Relaxed surfaces of LiNaTlBi (P4/nmm)

Miller indices refer to the conventional cell with roughly a = 5.2 Å, c = 7.4 Å. A slab's termination, or an adsorbate's site, needn't be the most stable one. Unless it was free, the lattice is the bulk crystal's, which may come from another functional.

A (101) slab (6 Bi, 6 Li, 6 Na and 6 Tl atoms), relaxed in r2SCAN:
24
Lattice="5.2033 0 0 0 9.1536 0 0 0 27.4114" pbc="T T F"
Tl 3.902 2.613 7.552
Na 3.902 8.491 8.251
Li 1.301 4.137 8.844
Bi 3.902 5.377 9.187
Bi 1.301 1.185 9.52
Na 1.301 7.07 10.347
Li 3.902 2.735 10.608
Tl 3.902 8.966 11.547
Tl 1.301 3.862 11.766
Na 3.902 5.706 12.432
Li 1.301 0.969 12.709
Bi 3.902 2.429 13.616
Bi 1.301 7.285 13.795
Li 3.902 8.745 14.703
Na 1.301 4.009 14.979
Tl 3.902 5.852 15.646
Tl 1.301 0.748 15.864
Li 1.301 6.979 16.804
Na 3.902 2.644 17.064
Bi 3.902 8.529 17.891
Bi 1.301 4.338 18.225
Li 3.902 5.577 18.567
Na 1.301 1.223 19.161
Tl 1.301 7.101 19.86

A (100) slab (6 Bi, 6 Li, 6 Na and 6 Tl atoms), relaxed in r2SCAN:
24
Lattice="5.2033 0 0 0 7.5309 0 0 0 27.8283" pbc="T T F"
Na 3.902 3.748 7.156
Li 3.902 0.372 7.525
Bi 1.301 1.76 7.492
Tl 1.301 6.082 7.49
Bi 3.902 5.909 9.831
Tl 3.902 1.933 9.948
Na 1.301 3.883 10.016
Li 1.301 0.186 10.092
Li 3.902 0.054 12.38
Na 3.902 3.838 12.564
Bi 1.301 1.703 12.683
Tl 1.301 5.941 12.768
Tl 3.902 1.59 15.061
Bi 3.902 5.828 15.145
Na 1.301 3.693 15.265
Li 1.301 7.477 15.448
Li 3.902 7.345 17.736
Na 3.902 3.648 17.812
Tl 1.301 5.598 17.881
Bi 1.301 1.622 17.997
Tl 3.902 1.449 20.338
Bi 3.902 5.771 20.337
Li 1.301 7.159 20.303
Na 1.301 3.783 20.672

A (201) slab (10 Bi, 10 Li, 10 Na and 10 Tl atoms), relaxed in r2SCAN:
40
Lattice="5.2033 0 0 0 15.9353 0 0 0 28.2005" pbc="T T F"
Tl 3.902 4.188 7.58
Li 1.301 5.944 8.153
Bi 3.902 7.279 8.454
Na 1.301 9.211 8.847
Na 3.902 1.354 9.265
Bi 1.301 3.39 9.802
Tl 3.902 11.5 10.004
Li 3.902 5.045 10.52
Li 1.301 13.302 10.753
Tl 1.301 6.613 10.963
Bi 3.902 14.595 11.119
Na 3.902 8.49 11.463
Na 1.301 0.635 11.603
Bi 1.301 10.615 12.121
Tl 3.902 2.59 12.407
Li 1.301 4.169 12.778
Li 3.902 12.246 13.02
Bi 3.902 5.731 13.454
Tl 1.301 13.84 13.633
Na 1.301 7.652 14.006
Na 3.902 15.724 14.195
Tl 3.902 9.536 14.567
Bi 1.301 1.709 14.746
Li 1.301 11.13 15.18
Li 3.902 3.271 15.423
Tl 1.301 4.85 15.793
Bi 3.902 12.76 16.08
Na 3.902 6.806 16.597
Na 1.301 14.886 16.737
Bi 1.301 8.781 17.081
Tl 3.902 0.828 17.237
Li 3.902 10.073 17.447
Li 1.301 2.395 17.68
Tl 1.301 11.875 18.196
Bi 3.902 4.05 18.399
Na 1.301 6.086 18.936
Na 3.902 14.165 19.354
Bi 1.301 0.161 19.747
Li 3.902 1.496 20.048
Tl 1.301 3.253 20.62

A (001) slab (8 Bi, 8 Li, 8 Na and 8 Tl atoms), relaxed in r2SCAN:
32
Lattice="7.3586 0 0 0 7.3586 0 0 0 29.8818" pbc="T T F"
Na 3.679 1.84 7.96
Na 3.679 5.519 7.96
Tl 1.373 0 9.238
Tl 5.985 3.679 9.238
Bi 5.614 0 9.564
Bi 1.745 3.679 9.564
Li 3.679 1.84 11.16
Li 3.679 5.519 11.16
Li 0 1.84 11.345
Li 0 5.519 11.345
Bi 1.873 0 12.842
Tl 5.408 0 12.848
Tl 1.951 3.679 12.848
Bi 5.485 3.679 12.842
Na 0 1.84 14.884
Na 0 5.519 14.884
Na 3.679 1.84 14.997
Na 3.679 5.519 14.997
Tl 1.729 0 17.034
Bi 5.553 0 17.04
Bi 1.806 3.679 17.04
Tl 5.63 3.679 17.034
Li 3.679 1.84 18.536
Li 3.679 5.519 18.536
Li 0 1.84 18.722
Li 0 5.519 18.722
Bi 1.935 0 20.318
Bi 5.424 3.679 20.318
Tl 5.053 0 20.644
Tl 2.306 3.679 20.644
Na 0 1.84 21.922
Na 0 5.519 21.922
